Relaxed structures from a DFT study of the reaction H(g) + SiH2Cl* → SiH2* + HCl(g) (abstraction by a radical) at a surface C atom on otherwise H-covered 4H-SiC(000-1); a neighbouring C bears H

They can include metastable forms, forms that only their symmetry keeps from distorting, and reference structures, such as a clean host or a free molecule. Many lattices were held, and may come from another functional. Learned potentials proposed many of the starting structures, and made any amorphous part.

A slab (48 C, 1 Cl, 25 H and 49 Si atoms), relaxed in r2SCAN+rVV10 with the first 36 atoms held:
123
Lattice="10.6518 0 0 -5.3259 9.2247 0 0 0 27.5" pbc="T T F"
H 3.551 0 6
H 8.877 0 6
H 0.888 1.538 6
H 6.213 1.538 6
H -1.775 3.075 6
H 3.551 3.075 6
H 0.888 4.612 6
H 6.213 4.612 6
H -1.775 6.15 6
H 3.551 6.15 6
H -4.438 7.687 6
H 0.888 7.687 6
Si 3.551 0 7.49
Si 8.877 0 7.49
Si 0.888 1.538 7.49
Si 6.213 1.538 7.49
Si -1.775 3.075 7.49
Si 3.551 3.075 7.49
Si 0.888 4.612 7.49
Si 6.213 4.612 7.49
Si -1.775 6.15 7.49
Si 3.551 6.15 7.49
Si -4.438 7.687 7.49
Si 0.888 7.687 7.49
C 0 0 8.117
C 5.326 0 8.117
C 2.663 1.538 8.117
C 7.989 1.538 8.117
C 0 3.075 8.117
C 5.326 3.075 8.117
C -2.663 4.612 8.117
C 2.663 4.612 8.117
C 0 6.15 8.117
C 5.326 6.15 8.117
C -2.663 7.687 8.117
C 2.663 7.687 8.117
Si 0 0.001 10.006
Si 5.326 0 10.006
Si 2.663 1.538 10.008
Si 7.988 1.538 10.007
Si 0 3.075 10.007
Si 5.325 3.075 10.008
Si 2.663 4.612 10.007
Si 7.988 4.612 10.007
Si 0 6.148 10.007
Si 5.326 6.15 10.007
Si -2.662 7.687 10.007
Si 2.664 7.686 10.007
C 3.551 0.001 10.642
C 8.877 0 10.638
C 0.888 1.539 10.643
C 6.212 1.538 10.642
C -1.776 3.075 10.639
C 3.55 3.075 10.644
C 0.888 4.611 10.642
C 6.212 4.612 10.643
C -1.776 6.149 10.638
C 3.552 6.148 10.642
C -4.437 7.688 10.639
C 0.888 7.687 10.638
Si 3.549 -0.001 12.525
Si 8.878 0 12.519
Si 0.889 1.537 12.527
Si 6.215 1.538 12.525
Si -1.775 3.075 12.521
Si 3.55 3.076 12.528
Si 0.889 4.612 12.526
Si 6.213 4.611 12.527
Si -1.776 6.149 12.52
Si 3.55 6.149 12.526
Si -4.438 7.688 12.521
Si 0.888 7.686 12.519
C -0.889 4.612 13.148
C 1.775 6.151 13.149
C -0.887 7.687 13.148
C 4.44 7.689 13.147
C 1.776 9.223 13.147
C 1.775 -0.001 13.154
C -0.888 1.538 13.15
C 4.436 1.541 13.161
C 1.78 3.074 13.166
C 7.102 3.075 13.153
C 4.437 4.608 13.166
C -3.551 6.15 13.151
Si 4.442 1.532 15.049
Si 9.763 1.538 15.04
Si 7.105 3.076 15.044
Si -0.889 4.613 15.037
Si -3.55 6.151 15.041
Si 1.775 6.151 15.04
Si -0.885 7.684 15.036
Si 4.439 7.689 15.035
Si -3.553 9.222 15.044
Si 1.778 9.221 15.035
Si 1.769 3.076 15.061
Si 4.44 4.618 15.062
C 8.877 0 15.633
C 0.885 1.535 15.641
C 6.219 1.534 15.632
C -1.774 3.076 15.637
C 0.882 4.616 15.631
C 6.217 4.613 15.644
C -1.775 6.15 15.634
C 3.551 6.158 15.629
C 0.888 7.688 15.634
C 6.212 7.686 15.637
C -1.774 9.22 15.634
C 3.548 3.079 15.726
H 0.865 1.522 16.743
H 6.244 1.52 16.732
H -1.769 3.078 16.74
H 0.871 4.631 16.731
H 6.237 4.622 16.746
H -1.771 6.15 16.737
H 3.545 6.177 16.728
H 0.89 7.686 16.737
H 6.207 7.685 16.739
H -1.776 9.192 16.735
H 3.55 9.221 16.735
Si 3.62 2.936 17.566
H 2.893 1.748 18.071
H 5.009 2.876 18.077
Cl 2.782 4.504 18.655

A slab (48 C, 1 Cl, 26 H and 49 Si atoms, net moment 1 μB), relaxed in r2SCAN+rVV10 with the first 36 atoms held:
124
Lattice="10.6518 0 0 -5.3259 9.2247 0 0 0 27.5" pbc="T T F"
H 3.551 0 6
H 8.877 0 6
H 0.888 1.538 6
H 6.213 1.538 6
H -1.775 3.075 6
H 3.551 3.075 6
H 0.888 4.612 6
H 6.213 4.612 6
H -1.775 6.15 6
H 3.551 6.15 6
H -4.438 7.687 6
H 0.888 7.687 6
Si 3.551 0 7.49
Si 8.877 0 7.49
Si 0.888 1.538 7.49
Si 6.213 1.538 7.49
Si -1.775 3.075 7.49
Si 3.551 3.075 7.49
Si 0.888 4.612 7.49
Si 6.213 4.612 7.49
Si -1.775 6.15 7.49
Si 3.551 6.15 7.49
Si -4.438 7.687 7.49
Si 0.888 7.687 7.49
C 0 0 8.117
C 5.326 0 8.117
C 2.663 1.538 8.117
C 7.989 1.538 8.117
C 0 3.075 8.117
C 5.326 3.075 8.117
C -2.663 4.612 8.117
C 2.663 4.612 8.117
C 0 6.15 8.117
C 5.326 6.15 8.117
C -2.663 7.687 8.117
C 2.663 7.687 8.117
Si 0.001 0.001 10.006
Si 5.326 0 10.006
Si 2.663 1.538 10.008
Si 7.988 1.537 10.007
Si 0 3.075 10.007
Si 5.325 3.075 10.008
Si -2.664 4.612 10.006
Si 2.663 4.612 10.007
Si 0 6.149 10.007
Si 5.326 6.15 10.007
Si -2.662 7.688 10.007
Si 2.664 7.686 10.007
C 3.551 0.002 10.642
C 8.877 0 10.638
C 0.888 1.539 10.643
C 6.212 1.538 10.642
C 3.55 3.075 10.644
C 8.876 3.075 10.639
C 0.888 4.611 10.642
C 6.212 4.612 10.643
C -1.776 6.15 10.638
C 3.552 6.148 10.642
C -4.437 7.688 10.639
C 0.888 7.687 10.638
Si 3.549 -0.001 12.526
Si 8.877 0 12.52
Si 0.888 1.537 12.527
Si 6.215 1.538 12.526
Si -1.776 3.075 12.521
Si 3.55 3.076 12.528
Si 0.888 4.612 12.526
Si 6.213 4.611 12.527
Si -1.776 6.149 12.52
Si 3.55 6.149 12.526
Si -4.438 7.687 12.521
Si 0.888 7.686 12.519
C -0.89 4.612 13.148
C 1.775 6.151 13.15
C -0.887 7.686 13.148
C 4.439 7.689 13.147
C 1.776 9.223 13.147
C 1.775 -0.001 13.154
C -0.888 1.538 13.151
C 4.436 1.541 13.161
C 1.779 3.074 13.165
C 7.102 3.075 13.154
C 4.437 4.608 13.166
C -3.551 6.15 13.151
Si 4.441 1.532 15.05
Si 9.762 1.537 15.04
Si 7.104 3.075 15.044
Si -0.89 4.612 15.036
Si -3.55 6.151 15.041
Si 1.775 6.151 15.04
Si -0.885 7.684 15.036
Si 4.439 7.689 15.036
Si -3.553 9.222 15.044
Si 1.777 9.221 15.036
Si 1.769 3.076 15.06
Si 4.44 4.618 15.061
C 8.877 0 15.634
C 0.885 1.534 15.642
C 6.218 1.534 15.633
C -1.774 3.075 15.637
C 0.882 4.616 15.63
C 6.217 4.613 15.643
C -1.775 6.15 15.634
C 3.55 6.157 15.629
C 0.888 7.687 15.635
C 6.212 7.686 15.637
C -1.775 9.219 15.633
C 3.547 3.079 15.725
H 0.866 1.522 16.744
H 6.243 1.521 16.733
H -1.77 3.078 16.74
H 0.869 4.63 16.73
H 6.237 4.622 16.745
H -1.771 6.148 16.737
H 3.545 6.175 16.729
H 0.889 7.686 16.738
H 6.207 7.684 16.74
H -1.776 9.191 16.734
H 3.55 9.22 16.736
Si 3.625 2.938 17.565
H 2.929 1.732 18.07
H 5.016 2.912 18.073
Cl 2.748 4.484 18.658
H 1.95 5.798 21.489

A slab (48 C, 1 Cl, 26 H and 49 Si atoms, net moment 1 μB), relaxed in r2SCAN+rVV10 with the first 36 atoms held:
124
Lattice="10.6518 0 0 -5.3259 9.2247 0 0 0 27.5" pbc="T T F"
H 3.551 0 6
H 8.877 0 6
H 0.888 1.538 6
H 6.213 1.538 6
H -1.775 3.075 6
H 3.551 3.075 6
H 0.888 4.612 6
H 6.213 4.612 6
H -1.775 6.15 6
H 3.551 6.15 6
H -4.438 7.687 6
H 0.888 7.687 6
Si 3.551 0 7.49
Si 8.877 0 7.49
Si 0.888 1.538 7.49
Si 6.213 1.538 7.49
Si -1.775 3.075 7.49
Si 3.551 3.075 7.49
Si 0.888 4.612 7.49
Si 6.213 4.612 7.49
Si -1.775 6.15 7.49
Si 3.551 6.15 7.49
Si -4.438 7.687 7.49
Si 0.888 7.687 7.49
C 0 0 8.117
C 5.326 0 8.117
C 2.663 1.538 8.117
C 7.989 1.538 8.117
C 0 3.075 8.117
C 5.326 3.075 8.117
C -2.663 4.612 8.117
C 2.663 4.612 8.117
C 0 6.15 8.117
C 5.326 6.15 8.117
C -2.663 7.687 8.117
C 2.663 7.687 8.117
Si 0.001 0.001 10.007
Si 5.326 0 10.006
Si 2.663 1.538 10.008
Si 7.988 1.537 10.007
Si 0 3.075 10.007
Si 5.325 3.075 10.008
Si -2.664 4.612 10.007
Si 2.663 4.612 10.007
Si 0 6.149 10.007
Si 5.326 6.15 10.007
Si -2.663 7.688 10.007
Si 2.664 7.686 10.007
C 3.551 0.002 10.642
C 8.877 0 10.638
C 0.888 1.539 10.643
C 6.212 1.538 10.642
C 3.55 3.075 10.645
C 8.876 3.075 10.639
C 0.888 4.61 10.642
C 6.212 4.612 10.643
C -1.776 6.15 10.638
C 3.552 6.148 10.642
C -4.437 7.688 10.639
C 0.888 7.687 10.637
Si 3.549 0 12.526
Si 8.878 0 12.52
Si 0.888 1.538 12.528
Si 6.215 1.539 12.526
Si -1.775 3.075 12.522
Si 3.55 3.076 12.529
Si 0.888 4.612 12.527
Si 6.213 4.612 12.528
Si -1.776 6.149 12.52
Si 3.55 6.149 12.527
Si -4.438 7.688 12.522
Si 0.888 7.687 12.519
C -0.889 4.612 13.148
C 1.775 6.15 13.149
C -0.887 7.686 13.146
C 4.439 7.689 13.148
C 1.776 9.224 13.147
C 1.775 0 13.154
C -0.888 1.538 13.152
C 4.436 1.541 13.162
C 1.78 3.074 13.167
C 7.102 3.075 13.154
C 4.437 4.608 13.166
C -3.551 6.15 13.151
Si 9.763 1.538 15.043
Si 7.105 3.076 15.045
Si -0.889 4.613 15.037
Si -3.55 6.151 15.042
Si 1.775 6.151 15.04
Si -0.886 7.684 15.034
Si 4.439 7.689 15.037
Si -3.553 9.222 15.045
Si 1.778 9.222 15.034
Si 4.442 1.532 15.05
Si 1.77 3.076 15.063
Si 4.44 4.618 15.062
C 8.876 0 15.635
C 0.885 1.535 15.645
C 6.219 1.534 15.634
C -1.774 3.076 15.639
C 0.882 4.617 15.632
C 6.218 4.613 15.644
C -1.775 6.15 15.634
C 3.55 6.157 15.631
C 0.887 7.688 15.628
C 6.213 7.686 15.638
C -1.774 9.219 15.633
C 3.548 3.08 15.727
H 0.867 1.521 16.747
H 6.245 1.517 16.734
H -1.77 3.079 16.741
H 0.87 4.633 16.731
H 6.238 4.624 16.746
H -1.77 6.15 16.736
H 3.542 6.176 16.731
H 0.892 7.688 16.733
H 6.209 7.685 16.741
H -1.774 9.19 16.734
H 3.546 9.219 16.738
Si 3.634 2.94 17.567
H 2.957 1.725 18.075
H 5.027 2.936 18.07
H 2.065 7.489 18.419
Cl 2.741 4.473 18.662

A slab (48 C, 1 Cl, 26 H and 49 Si atoms, net moment 1 μB), relaxed in r2SCAN+rVV10 with the first 36 atoms held:
124
Lattice="10.6518 0 0 -5.3259 9.2247 0 0 0 27.5" pbc="T T F"
H 3.551 0 6
H 8.877 0 6
H 0.888 1.538 6
H 6.213 1.538 6
H -1.775 3.075 6
H 3.551 3.075 6
H 0.888 4.612 6
H 6.213 4.612 6
H -1.775 6.15 6
H 3.551 6.15 6
H -4.438 7.687 6
H 0.888 7.687 6
Si 3.551 0 7.49
Si 8.877 0 7.49
Si 0.888 1.538 7.49
Si 6.213 1.538 7.49
Si -1.775 3.075 7.49
Si 3.551 3.075 7.49
Si 0.888 4.612 7.49
Si 6.213 4.612 7.49
Si -1.775 6.15 7.49
Si 3.551 6.15 7.49
Si -4.438 7.687 7.49
Si 0.888 7.687 7.49
C 0 0 8.117
C 5.326 0 8.117
C 2.663 1.538 8.117
C 7.989 1.538 8.117
C 0 3.075 8.117
C 5.326 3.075 8.117
C -2.663 4.612 8.117
C 2.663 4.612 8.117
C 0 6.15 8.117
C 5.326 6.15 8.117
C -2.663 7.687 8.117
C 2.663 7.687 8.117
Si 0 0 10.006
Si 5.326 0 10.007
Si 2.663 1.538 10.008
Si 7.988 1.537 10.007
Si 0 3.075 10.007
Si 5.326 3.075 10.008
Si -2.663 4.612 10.006
Si 2.663 4.612 10.007
Si 0 6.149 10.007
Si 5.326 6.15 10.007
Si -2.663 7.688 10.007
Si 2.663 7.687 10.007
C 3.551 0.001 10.642
C 8.877 0 10.64
C 0.888 1.538 10.641
C 6.213 1.538 10.642
C -1.776 3.075 10.64
C 3.551 3.075 10.643
C 0.888 4.612 10.641
C 6.213 4.612 10.641
C -1.775 6.15 10.64
C 3.551 6.149 10.641
C -4.438 7.688 10.64
C 0.888 7.687 10.64
Si 3.55 0 12.526
Si 8.877 0 12.522
Si 0.887 1.536 12.525
Si 6.214 1.538 12.526
Si -1.775 3.075 12.522
Si 3.551 3.075 12.526
Si 0.888 4.613 12.525
Si 6.215 4.612 12.525
Si -1.775 6.15 12.522
Si 3.55 6.15 12.525
Si -4.438 7.687 12.523
Si 0.888 7.687 12.523
C 1.775 -0.001 13.154
C 7.101 0 13.152
C -0.888 1.538 13.152
C 4.437 1.539 13.161
C 1.777 3.074 13.158
C 7.102 3.075 13.154
C -0.888 4.612 13.152
C 4.438 4.61 13.158
C -3.55 6.151 13.151
C 1.775 6.15 13.153
C -0.887 7.687 13.151
C 4.439 7.688 13.152
Si 9.763 1.538 15.042
Si 1.77 3.076 15.048
Si 7.103 3.076 15.044
Si -0.888 4.613 15.042
Si 4.44 4.617 15.048
Si -3.55 6.151 15.041
Si 1.774 6.152 15.045
Si -0.886 7.686 15.041
Si 4.438 7.688 15.043
Si -3.552 9.223 15.044
Si 1.775 9.223 15.042
Si 4.441 1.533 15.054
C 8.876 0 15.639
C 0.886 1.537 15.638
C 6.216 1.537 15.64
C -1.774 3.075 15.64
C 0.886 4.614 15.637
C 6.215 4.614 15.638
C -1.775 6.15 15.638
C 3.55 6.152 15.638
C -4.439 7.687 15.64
C 0.887 7.689 15.638
C -1.776 9.222 15.639
C 3.549 3.078 15.694
H 0.874 1.531 16.74
H 6.227 1.534 16.742
H -1.772 3.076 16.743
H 0.881 4.621 16.74
H 6.227 4.621 16.739
H -1.773 6.149 16.741
H 3.546 6.16 16.741
H 0.89 7.682 16.74
H 6.212 7.685 16.743
H -1.779 9.21 16.741
H 3.549 9.222 16.742
Si 3.53 3.103 17.548
H 2.821 1.95 18.173
H 4.88 3.193 18.177
Cl 1.784 6.112 19.248
H 1.196 7.094 19.825

A slab (48 C, 1 Cl, 26 H and 49 Si atoms, net moment 1 μB), relaxed in r2SCAN+rVV10 with the first 36 atoms held:
124
Lattice="10.6518 0 0 -5.3259 9.2247 0 0 0 27.5" pbc="T T F"
H 3.551 0 6
H 8.877 0 6
H 0.888 1.538 6
H 6.213 1.538 6
H -1.775 3.075 6
H 3.551 3.075 6
H 0.888 4.612 6
H 6.213 4.612 6
H -1.775 6.15 6
H 3.551 6.15 6
H -4.438 7.687 6
H 0.888 7.687 6
Si 3.551 0 7.49
Si 8.877 0 7.49
Si 0.888 1.538 7.49
Si 6.213 1.538 7.49
Si -1.775 3.075 7.49
Si 3.551 3.075 7.49
Si 0.888 4.612 7.49
Si 6.213 4.612 7.49
Si -1.775 6.15 7.49
Si 3.551 6.15 7.49
Si -4.438 7.687 7.49
Si 0.888 7.687 7.49
C 0 0 8.117
C 5.326 0 8.117
C 2.663 1.538 8.117
C 7.989 1.538 8.117
C 0 3.075 8.117
C 5.326 3.075 8.117
C -2.663 4.612 8.117
C 2.663 4.612 8.117
C 0 6.15 8.117
C 5.326 6.15 8.117
C -2.663 7.687 8.117
C 2.663 7.687 8.117
Si 0.001 0.001 10.007
Si 5.326 0 10.006
Si 2.663 1.538 10.008
Si 7.988 1.537 10.007
Si 0 3.075 10.007
Si 5.325 3.075 10.008
Si -2.664 4.612 10.006
Si 2.663 4.612 10.007
Si 0 6.149 10.007
Si 5.326 6.15 10.007
Si -2.663 7.688 10.007
Si 2.664 7.686 10.007
C 3.551 0.002 10.642
C 8.877 0 10.638
C 0.888 1.539 10.643
C 6.212 1.538 10.642
C 3.55 3.075 10.644
C 8.876 3.074 10.639
C 0.889 4.61 10.642
C 6.212 4.612 10.643
C -1.776 6.15 10.638
C 3.552 6.148 10.642
C -4.438 7.688 10.639
C 0.888 7.687 10.638
Si 3.549 -0.001 12.526
Si 8.878 0 12.52
Si 0.889 1.537 12.528
Si 6.215 1.538 12.526
Si -1.776 3.075 12.521
Si 3.55 3.076 12.529
Si 0.888 4.612 12.526
Si 6.213 4.612 12.527
Si -1.776 6.149 12.519
Si 3.55 6.149 12.527
Si -4.438 7.688 12.522
Si 0.888 7.686 12.519
C -0.89 4.612 13.147
C 1.775 6.151 13.149
C -0.887 7.686 13.147
C 4.439 7.689 13.149
C 1.776 9.223 13.149
C 1.775 0 13.154
C -0.888 1.538 13.152
C 4.436 1.541 13.162
C 1.78 3.074 13.166
C 7.102 3.075 13.154
C 4.437 4.608 13.166
C -3.551 6.15 13.151
Si 9.763 1.537 15.043
Si 7.105 3.076 15.045
Si -0.89 4.612 15.035
Si -3.55 6.152 15.041
Si 1.773 6.151 15.04
Si -0.885 7.684 15.035
Si 4.439 7.689 15.037
Si -3.552 9.223 15.045
Si 1.777 9.221 15.037
Si 4.441 1.532 15.051
Si 1.77 3.077 15.062
Si 4.44 4.618 15.061
C 8.877 -0.001 15.636
C 0.886 1.535 15.645
C 6.218 1.534 15.635
C -1.774 3.076 15.638
C 0.881 4.616 15.629
C 6.217 4.614 15.643
C -1.775 6.15 15.633
C 3.549 6.156 15.63
C 0.887 7.688 15.635
C 6.213 7.686 15.638
C -1.774 9.219 15.633
C 3.548 3.08 15.726
H 0.868 1.523 16.747
H 6.243 1.521 16.736
H -1.769 3.08 16.74
H 0.867 4.631 16.728
H 6.238 4.626 16.745
H -1.766 6.148 16.735
H 3.544 6.177 16.731
H 0.888 7.684 16.738
H 6.204 7.682 16.742
H -1.775 9.19 16.733
H 3.551 9.219 16.739
Si 3.638 2.946 17.566
H 3 1.712 18.079
H 5.029 2.989 18.072
H 4.764 6.774 18.61
Cl 2.691 4.45 18.657

A slab (48 C, 1 Cl, 26 H and 49 Si atoms, net moment 1 μB), relaxed in r2SCAN+rVV10 with the first 36 atoms held:
124
Lattice="10.6518 0 0 -5.3259 9.2247 0 0 0 27.5" pbc="T T F"
H 3.551 0 6
H 8.877 0 6
H 0.888 1.538 6
H 6.213 1.538 6
H -1.775 3.075 6
H 3.551 3.075 6
H 0.888 4.612 6
H 6.213 4.612 6
H -1.775 6.15 6
H 3.551 6.15 6
H -4.438 7.687 6
H 0.888 7.687 6
Si 3.551 0 7.49
Si 8.877 0 7.49
Si 0.888 1.538 7.49
Si 6.213 1.538 7.49
Si -1.775 3.075 7.49
Si 3.551 3.075 7.49
Si 0.888 4.612 7.49
Si 6.213 4.612 7.49
Si -1.775 6.15 7.49
Si 3.551 6.15 7.49
Si -4.438 7.687 7.49
Si 0.888 7.687 7.49
C 0 0 8.117
C 5.326 0 8.117
C 2.663 1.538 8.117
C 7.989 1.538 8.117
C 0 3.075 8.117
C 5.326 3.075 8.117
C -2.663 4.612 8.117
C 2.663 4.612 8.117
C 0 6.15 8.117
C 5.326 6.15 8.117
C -2.663 7.687 8.117
C 2.663 7.687 8.117
Si 0 0.001 10.006
Si 5.326 0 10.007
Si 2.663 1.538 10.008
Si 7.988 1.537 10.007
Si 0 3.075 10.007
Si 5.325 3.075 10.008
Si 2.663 4.612 10.007
Si 7.988 4.612 10.006
Si 0 6.149 10.007
Si 5.326 6.15 10.007
Si -2.663 7.688 10.007
Si 2.664 7.686 10.007
C 3.551 0.001 10.642
C 8.877 0 10.638
C 0.888 1.539 10.643
C 6.212 1.538 10.642
C 3.55 3.075 10.644
C 8.875 3.075 10.639
C 0.888 4.611 10.642
C 6.212 4.612 10.643
C -1.776 6.15 10.638
C 3.552 6.148 10.642
C -4.438 7.688 10.639
C 0.888 7.687 10.638
Si 3.549 -0.001 12.526
Si 8.877 0 12.52
Si 0.888 1.537 12.527
Si 6.215 1.538 12.525
Si -1.776 3.075 12.521
Si 3.55 3.076 12.528
Si 0.888 4.612 12.526
Si 6.213 4.611 12.527
Si -1.776 6.149 12.52
Si 3.55 6.149 12.526
Si -4.438 7.687 12.521
Si 0.888 7.686 12.519
C -0.89 4.612 13.147
C 1.775 6.15 13.15
C -0.887 7.686 13.148
C 4.439 7.689 13.147
C 1.776 9.223 13.147
C 1.775 -0.001 13.153
C -0.888 1.538 13.15
C 4.436 1.541 13.161
C 1.779 3.074 13.165
C 7.102 3.075 13.153
C 4.437 4.608 13.166
C -3.551 6.15 13.151
Si 4.441 1.532 15.05
Si 9.762 1.537 15.04
Si 7.104 3.075 15.044
Si -0.89 4.612 15.036
Si -3.55 6.151 15.041
Si 1.775 6.151 15.041
Si -0.886 7.684 15.036
Si 4.439 7.689 15.035
Si -3.553 9.222 15.044
Si 1.777 9.221 15.035
Si 1.769 3.076 15.06
Si 4.44 4.618 15.061
C 8.876 0 15.633
C 0.884 1.534 15.642
C 6.218 1.534 15.633
C -1.774 3.075 15.637
C 0.881 4.616 15.63
C 6.217 4.613 15.643
C -1.776 6.15 15.633
C 3.55 6.157 15.63
C 0.887 7.687 15.635
C 6.212 7.686 15.637
C -1.775 9.219 15.633
C 3.547 3.079 15.725
H 0.865 1.522 16.743
H 6.243 1.52 16.733
H -1.77 3.078 16.74
H 0.868 4.63 16.73
H 6.237 4.623 16.745
H -1.772 6.149 16.736
H 3.545 6.175 16.73
H 0.889 7.685 16.737
H 6.207 7.684 16.739
H -1.776 9.191 16.734
H 3.55 9.221 16.736
Si 3.622 2.941 17.566
H 2.919 1.741 18.075
H 5.011 2.916 18.079
Cl 2.745 4.498 18.645
H 3.329 3.921 21.425

A slab (48 C, 25 H and 49 Si atoms, net moment 1 μB), relaxed in r2SCAN+rVV10 with the first 36 atoms held:
122
Lattice="10.6518 0 0 -5.3259 9.2247 0 0 0 27.5" pbc="T T F"
H 3.551 0 6
H 8.877 0 6
H 0.888 1.538 6
H 6.213 1.538 6
H -1.775 3.075 6
H 3.551 3.075 6
H 0.888 4.612 6
H 6.213 4.612 6
H -1.775 6.15 6
H 3.551 6.15 6
H -4.438 7.687 6
H 0.888 7.687 6
Si 3.551 0 7.49
Si 8.877 0 7.49
Si 0.888 1.538 7.49
Si 6.213 1.538 7.49
Si -1.775 3.075 7.49
Si 3.551 3.075 7.49
Si 0.888 4.612 7.49
Si 6.213 4.612 7.49
Si -1.775 6.15 7.49
Si 3.551 6.15 7.49
Si -4.438 7.687 7.49
Si 0.888 7.687 7.49
C 0 0 8.117
C 5.326 0 8.117
C 2.663 1.538 8.117
C 7.989 1.538 8.117
C 0 3.075 8.117
C 5.326 3.075 8.117
C -2.663 4.612 8.117
C 2.663 4.612 8.117
C 0 6.15 8.117
C 5.326 6.15 8.117
C -2.663 7.687 8.117
C 2.663 7.687 8.117
Si 0 0 10.006
Si 5.326 0 10.007
Si 2.663 1.537 10.008
Si 7.988 1.537 10.007
Si 0 3.075 10.007
Si 5.326 3.075 10.008
Si -2.663 4.612 10.007
Si 2.663 4.612 10.007
Si 0 6.149 10.007
Si 5.326 6.15 10.007
Si -2.663 7.688 10.007
Si 2.663 7.687 10.007
C 3.551 0.001 10.642
C 8.877 0 10.639
C 0.888 1.538 10.641
C 6.213 1.537 10.642
C -1.776 3.075 10.64
C 3.551 3.075 10.643
C 0.888 4.612 10.641
C 6.213 4.612 10.641
C -1.775 6.149 10.64
C 3.551 6.149 10.641
C -4.438 7.688 10.64
C 0.888 7.687 10.64
Si 3.55 -0.001 12.526
Si 8.877 -0.001 12.522
Si 0.888 1.536 12.525
Si 6.214 1.537 12.526
Si -1.775 3.075 12.523
Si 3.551 3.074 12.527
Si 0.888 4.612 12.525
Si 6.215 4.612 12.525
Si -1.775 6.149 12.522
Si 3.55 6.15 12.525
Si -4.438 7.687 12.523
Si 0.888 7.687 12.522
C 1.775 -0.001 13.153
C -0.888 1.537 13.151
C 4.438 1.539 13.161
C 1.778 3.074 13.158
C 7.102 3.075 13.153
C -0.888 4.612 13.152
C 4.438 4.61 13.158
C 1.775 6.15 13.153
C -3.55 6.15 13.152
C -0.887 7.686 13.152
C 4.439 7.687 13.152
C 1.776 9.224 13.151
Si 9.763 1.537 15.041
Si 1.772 3.075 15.048
Si 7.103 3.075 15.044
Si -0.889 4.612 15.042
Si 4.44 4.615 15.049
Si -3.55 6.151 15.041
Si 1.775 6.151 15.043
Si -0.887 7.686 15.042
Si 4.439 7.688 15.043
Si -3.552 9.223 15.044
Si 1.775 9.224 15.041
Si 4.44 1.533 15.055
C 8.876 0 15.638
C 0.886 1.536 15.637
C 6.216 1.537 15.639
C -1.774 3.075 15.639
C 0.886 4.614 15.638
C 6.215 4.613 15.637
C -1.775 6.15 15.638
C 3.55 6.152 15.638
C -4.439 7.687 15.639
C 0.887 7.688 15.639
C -1.776 9.221 15.639
C 3.549 3.077 15.695
H 8.876 0.001 16.741
H 0.874 1.53 16.739
H 6.227 1.533 16.741
H -1.773 3.074 16.742
H 0.886 4.618 16.741
H 6.226 4.619 16.739
H -1.775 6.15 16.741
H 3.547 6.155 16.741
H -4.438 7.686 16.742
H 0.887 7.688 16.741
H -1.778 9.21 16.741
Si 3.535 3.1 17.552
H 2.814 1.95 18.17
H 4.89 3.165 18.172
